Relaxed point defects in ThLu3V4O12 (Pm)

Each is one defect in a periodic cell, named by the atoms that it adds and removes. Nearby atoms may have rearranged, and its site needn't be the most stable one. Unless it was free, the lattice is the bulk crystal's, which may come from another functional.

One O vacancy (Lu12O47Th4V16, net moment 0.2 μB), relaxed in r2SCAN:
79
Lattice="0.0408 0 10.5008 -5.6012 -7.6522 5.2094 5.6012 -7.6522 -5.2094" pbc="T T T"
O 5.348 -7.641 -3.112
Lu 3.198 -7.648 -2.477
O 1.761 -9.1 -1.612
O 4.453 -6.182 -0.988
O 4.499 -9.16 -0.947
Th 0.402 -7.625 -0.128
V 2.809 -5.696 0.015
V 2.817 -9.612 0.051
O 2.626 -7.665 0.703
O 1.094 -12.927 0.989
O 1.085 -10.03 0.999
O 1.078 -5.266 0.965
O 1.092 -2.356 0.978
O -1.714 -10.076 1.593
O 5.354 -7.654 2.144
O -0.258 -7.641 2.075
Lu 2.456 -3.816 2.543
V 0.008 -13.318 2.647
Lu 2.431 -11.503 2.561
V 0.008 -9.604 2.646
V 0.011 -5.676 2.627
V 0.014 -1.946 2.629
Lu -2.407 -7.617 2.741
Lu 3.207 -7.635 2.786
O 0.314 -11.456 3.32
O 0.324 -3.813 3.261
O -3.858 -9.072 3.588
O 1.756 -9.064 3.649
O -3.852 -6.18 3.584
O 1.766 -6.179 3.622
O -1.136 -9.099 4.224
O -1.116 -6.134 4.219
O 4.479 -9.108 4.285
O 4.465 -6.167 4.271
O -2.501 -11.467 4.548
O -2.504 -3.826 4.59
Th -5.182 -7.61 5.102
V -2.788 -9.584 5.229
Th 0.397 -7.611 5.185
V 2.821 -9.587 5.283
V -2.721 -5.668 5.318
V 2.827 -5.683 5.275
Lu -0.369 -3.762 5.343
Lu -0.42 -11.459 5.41
O -2.938 -7.617 5.909
O 2.623 -7.636 5.964
O 1.109 -12.906 6.226
O 1.109 -10.019 6.244
O 1.107 -5.232 6.218
O 1.124 -2.355 6.254
O -1.698 -12.883 6.829
O -1.691 -10.048 6.846
O -1.687 -2.472 6.86
O -0.22 -7.65 7.393
Lu 2.464 -11.484 7.828
V -0.053 -5.636 7.833
Lu 2.456 -3.835 7.809
V 0.026 -13.327 7.896
V 0.037 -9.618 7.906
V 0.022 -1.962 7.904
Lu -2.376 -7.661 7.99
O 0.33 -11.467 8.56
O 0.318 -3.805 8.556
O -3.819 -6.169 8.829
O -3.838 -9.087 8.855
O 1.784 -6.189 8.862
O -1.117 -9.128 9.497
O -1.143 -6.157 9.462
O -2.486 -11.46 9.794
O -2.486 -3.799 9.8
Th -5.177 -7.632 10.371
V -2.764 -9.595 10.499
V -2.77 -5.684 10.485
Lu -0.404 -3.798 10.649
Lu -0.402 -11.469 10.656
O -2.962 -7.644 11.172
O -1.675 -12.883 12.08
O -1.678 -5.226 12.082
O -1.687 -2.401 12.099
